Relaxed surfaces of Ti2Cr3Pt3 (Pmmm)

Miller indices refer to the conventional cell with roughly a = 3.8 Å, b = 3.9 Å, c = 7.7 Å. A slab's termination, or an adsorbate's site, needn't be the most stable one. Unless it was free, the lattice is the bulk crystal's, which may come from another functional.

A (112) slab (15 Cr, 15 Pt and 10 Ti atoms, net moment 15.2 μB), relaxed in r2SCAN:
40
Lattice="5.4254 0 0 -0.1306 9.7115 0 0 0 23.7657" pbc="T T F"
Cr 1.23 2.481 7.264
Ti 2.658 0.074 7.428
Pt 3.905 2.452 7.439
Ti 5.233 4.797 7.359
Cr 1.178 7.268 7.438
Cr 3.929 7.3 7.396
Pt 2.544 4.903 7.466
Pt 5.245 9.701 7.479
Ti 2.775 3.435 9.545
Pt 1.483 1.09 9.625
Pt 0.076 3.526 9.632
Cr 1.369 5.932 9.638
Cr 4.114 5.937 9.628
Pt 2.706 8.349 9.626
Cr 4.189 1.061 9.655
Ti 0.009 8.414 9.651
Ti 0.141 1.927 11.855
Pt 2.853 2.007 11.888
Cr 1.454 4.41 11.883
Cr 4.167 4.41 11.883
Pt 0.056 6.814 11.878
Ti 2.768 6.894 11.911
Cr 1.389 9.266 11.883
Pt 4.102 9.266 11.883
Ti 2.9 0.407 14.115
Pt 0.202 0.472 14.139
Cr 1.54 2.889 14.128
Cr 4.22 2.883 14.137
Pt 2.832 5.295 14.133
Pt 1.426 7.731 14.141
Cr 4.145 7.76 14.11
Ti 0.134 5.386 14.221
Cr 1.731 1.553 16.328
Pt 0.364 3.918 16.3
Pt 4.429 6.369 16.326
Ti 0.251 8.747 16.338
Pt 2.958 8.831 16.287
Cr 4.405 1.521 16.37
Ti 3.101 4.024 16.407
Cr 1.679 6.34 16.502

A (001) slab (6 Cr, 6 Pt and 4 Ti atoms, net moment 5.7 μB), relaxed in r2SCAN with the first 8 atoms held:
16
Lattice="3.7898 0 0 0 3.8822 0 0 0 28.858" pbc="T T F"
Cr 1.895 0 11.378
Cr 0 1.941 11.378
Pt 1.895 1.941 13.375
Ti 0 0 13.452
Pt 1.895 0 15.406
Cr 0 1.941 15.406
Ti 0 0 17.359
Pt 1.895 1.941 17.436
Cr 0 1.941 7.214
Pt 1.895 0 7.432
Ti 0 0 9.218
Pt 1.895 1.941 9.411
Cr 1.895 0 19.447
Cr 0 1.941 19.442
Pt 1.895 1.941 21.353
Ti 0 0 21.642

A (111) slab (24 Cr, 24 Pt and 16 Ti atoms, net moment 24.4 μB), relaxed in r2SCAN:
64
Lattice="5.4254 0 0 -0.1306 16.9999 0 0 0 24.9807" pbc="T T F"
Cr 1.169 16.445 7.544
Cr 3.823 16.423 7.596
Ti 2.457 14.038 8.034
Ti 5.187 5.629 8.123
Pt 5.203 14.137 8.112
Pt 2.508 5.632 8.18
Cr 1.273 3.29 8.473
Cr 3.888 11.803 8.556
Pt 3.987 3.307 8.669
Pt 1.13 11.802 8.736
Pt 0.025 1.017 9.291
Ti 2.733 1.118 9.333
Ti 5.318 9.522 9.301
Pt 2.615 9.492 9.396
Cr 1.286 7.236 9.801
Cr 4.012 7.19 9.944
Cr 1.34 15.695 9.932
Cr 3.998 15.678 9.976
Ti 2.771 4.723 10.469
Pt 0.068 4.877 10.545
Ti -0.012 13.292 10.537
Pt 2.712 13.384 10.577
Pt 1.448 2.528 11.22
Cr 4.181 2.499 11.226
Cr 1.398 11.016 11.236
Pt 4.126 11.049 11.195
Ti 0.119 0.224 11.838
Pt 0.057 8.665 11.808
Ti 2.783 8.751 11.845
Pt 2.82 0.148 11.861
Cr 1.491 6.354 12.4
Cr 4.189 6.336 12.471
Cr 1.367 14.837 12.51
Cr 4.065 14.82 12.58
Ti 0.142 3.95 13.142
Pt 2.866 4.026 13.119
Ti 2.773 12.423 13.136
Pt 0.074 12.508 13.173
Cr 4.158 10.157 13.745
Pt 4.238 1.646 13.76
Cr 1.506 1.675 13.755
Pt 1.43 10.125 13.786
Pt 2.844 7.79 14.404
Ti 0.142 7.882 14.443
Pt 0.062 16.297 14.436
Ti 2.785 16.451 14.512
Cr 1.558 5.496 15.004
Cr 4.216 5.479 15.049
Cr 1.544 13.984 15.036
Cr 4.27 13.938 15.18
Ti 2.954 3.056 15.647
Pt 2.941 11.682 15.584
Pt 0.236 3.157 15.69
Ti 0.238 11.651 15.68
Pt 4.426 9.371 16.244
Pt 1.699 0.866 16.312
Cr 1.668 9.37 16.425
Cr 4.414 0.884 16.507
Pt 3.048 15.542 16.801
Pt 0.353 7.037 16.869
Ti 3.099 7.136 16.946
Ti 0.369 15.545 16.857
Cr 4.387 4.729 17.436
Cr 1.733 4.751 17.385
